Relaxed surfaces of CuAgPd2 (P4/mmm)

Miller indices refer to the conventional cell with roughly a = 3.9 Å, c = 3.9 Å. A slab's termination, or an adsorbate's site, needn't be the most stable one. Unless it was free, the lattice is the bulk crystal's, which may come from another functional.

A (111) slab (4 Ag, 4 Cu and 8 Pd atoms), relaxed in RPBE:
16
Lattice="5.6104 0 0 2.7874 4.869 0 0 0 21.2785" pbc="T T F"
Ag 4.198 2.434 7.089
Pd 6.994 2.449 7.232
Pd 5.6 4.853 7.232
Cu 8.386 4.862 7.323
Ag 1.429 0.828 9.523
Pd 4.228 0.843 9.484
Pd 2.833 3.25 9.484
Cu 5.612 3.254 9.462
Cu 2.821 1.636 11.817
Pd 5.601 1.639 11.795
Pd 4.205 4.046 11.795
Ag 7.005 4.061 11.755
Cu 0.048 0.028 13.956
Pd 2.833 0.037 14.047
Pd 1.439 2.44 14.047
Ag 4.235 2.456 14.189

A (111) slab with O added as an adsorbate (4 Ag, 4 Cu, 1 O and 8 Pd atoms), relaxed in RPBE with the first 8 atoms held:
17
Lattice="5.6104 0 0 2.7874 4.869 0 0 0 21.2785" pbc="T T F"
Ag 4.198 2.434 5.839
Pd 6.994 2.449 5.982
Pd 5.6 4.853 5.982
Cu 8.386 4.862 6.073
Pd 4.228 0.843 8.234
Pd 2.833 3.25 8.234
Cu 5.612 3.254 8.212
Ag 1.429 0.828 8.273
Cu 2.833 1.643 10.538
Pd 5.624 1.647 10.545
Pd 4.224 4.062 10.545
Ag 7.022 4.071 10.487
Cu 0.158 0.091 12.785
Pd 2.823 0.065 12.807
Pd 1.459 2.418 12.807
Ag 4.25 2.464 12.913
O 7.193 4.17 13.832

A (111) slab with O added as an adsorbate (4 Ag, 4 Cu, 1 O and 8 Pd atoms), relaxed in RPBE with the first 8 atoms held:
17
Lattice="5.6104 0 0 2.7874 4.869 0 0 0 21.2785" pbc="T T F"
Ag 4.198 2.434 5.839
Pd 6.994 2.449 5.982
Pd 5.6 4.853 5.982
Cu 8.386 4.862 6.073
Pd 4.228 0.843 8.234
Pd 2.833 3.25 8.234
Cu 5.612 3.254 8.212
Ag 1.429 0.828 8.273
Cu 2.829 1.64 10.525
Pd 5.601 1.642 10.516
Pd 4.207 4.046 10.517
Ag 7.013 4.066 10.515
Pd 6.996 2.463 12.804
Pd 5.614 4.847 12.804
Cu 8.314 4.821 12.778
Ag 4.183 2.426 12.878
O 1.267 0.735 13.855

A (111) slab with OH added as an adsorbate (4 Ag, 4 Cu, 1 H, 1 O and 8 Pd atoms), relaxed in RPBE with the first 8 atoms held:
18
Lattice="5.6104 0 0 2.7874 4.869 0 0 0 21.2785" pbc="T T F"
Ag 4.198 2.434 5.839
Pd 6.994 2.449 5.982
Pd 5.6 4.853 5.982
Cu 8.386 4.862 6.073
Pd 4.228 0.843 8.234
Pd 2.833 3.25 8.234
Cu 5.612 3.254 8.212
Ag 1.429 0.828 8.273
Cu 2.815 1.632 10.546
Pd 5.629 1.643 10.531
Pd 4.222 4.069 10.531
Ag 7.021 4.071 10.505
Cu 0.151 0.087 12.738
Pd 2.804 0.024 12.809
Pd 1.413 2.421 12.809
Ag 4.213 2.443 12.859
O 7.323 4.246 14.134
H 7.412 4.297 15.1

A (111) slab with OH added as an adsorbate (4 Ag, 4 Cu, 1 H, 1 O and 8 Pd atoms), relaxed in RPBE with the first 8 atoms held:
18
Lattice="5.6104 0 0 2.7874 4.869 0 0 0 21.2785" pbc="T T F"
Ag 4.198 2.434 5.839
Pd 6.994 2.449 5.982
Pd 5.6 4.853 5.982
Cu 8.386 4.862 6.073
Pd 4.228 0.843 8.234
Pd 2.833 3.25 8.234
Cu 5.612 3.254 8.212
Ag 1.429 0.828 8.273
Cu 2.834 1.635 10.517
Pd 5.581 1.656 10.504
Ag 7.007 4.07 10.494
Pd 4.203 4.101 10.587
Pd 1.456 2.35 12.697
Cu 2.916 4.832 12.802
Pd 5.66 4.842 12.826
Ag 4.237 2.455 12.888
O 4.505 0.205 14.327
H 7.246 4.314 14.933

A (111) slab with OH added as an adsorbate (4 Ag, 4 Cu, 1 H, 1 O and 8 Pd atoms), relaxed in RPBE with the first 8 atoms held:
18
Lattice="5.6104 0 0 2.7874 4.869 0 0 0 21.2785" pbc="T T F"
Ag 4.198 2.434 5.839
Pd 6.994 2.449 5.982
Pd 5.6 4.853 5.982
Cu 8.386 4.862 6.073
Pd 4.228 0.843 8.234
Pd 2.833 3.25 8.234
Cu 5.612 3.254 8.212
Ag 1.429 0.828 8.273
Cu 2.814 1.632 10.531
Pd 5.603 1.636 10.515
Pd 4.203 4.05 10.514
Ag 7.001 4.059 10.515
Cu 8.3 4.814 12.73
Pd 2.855 0.01 12.803
Ag 4.213 2.445 12.84
Pd 1.424 2.475 12.806
O 1.135 0.66 14.105
H 1.063 0.625 15.072
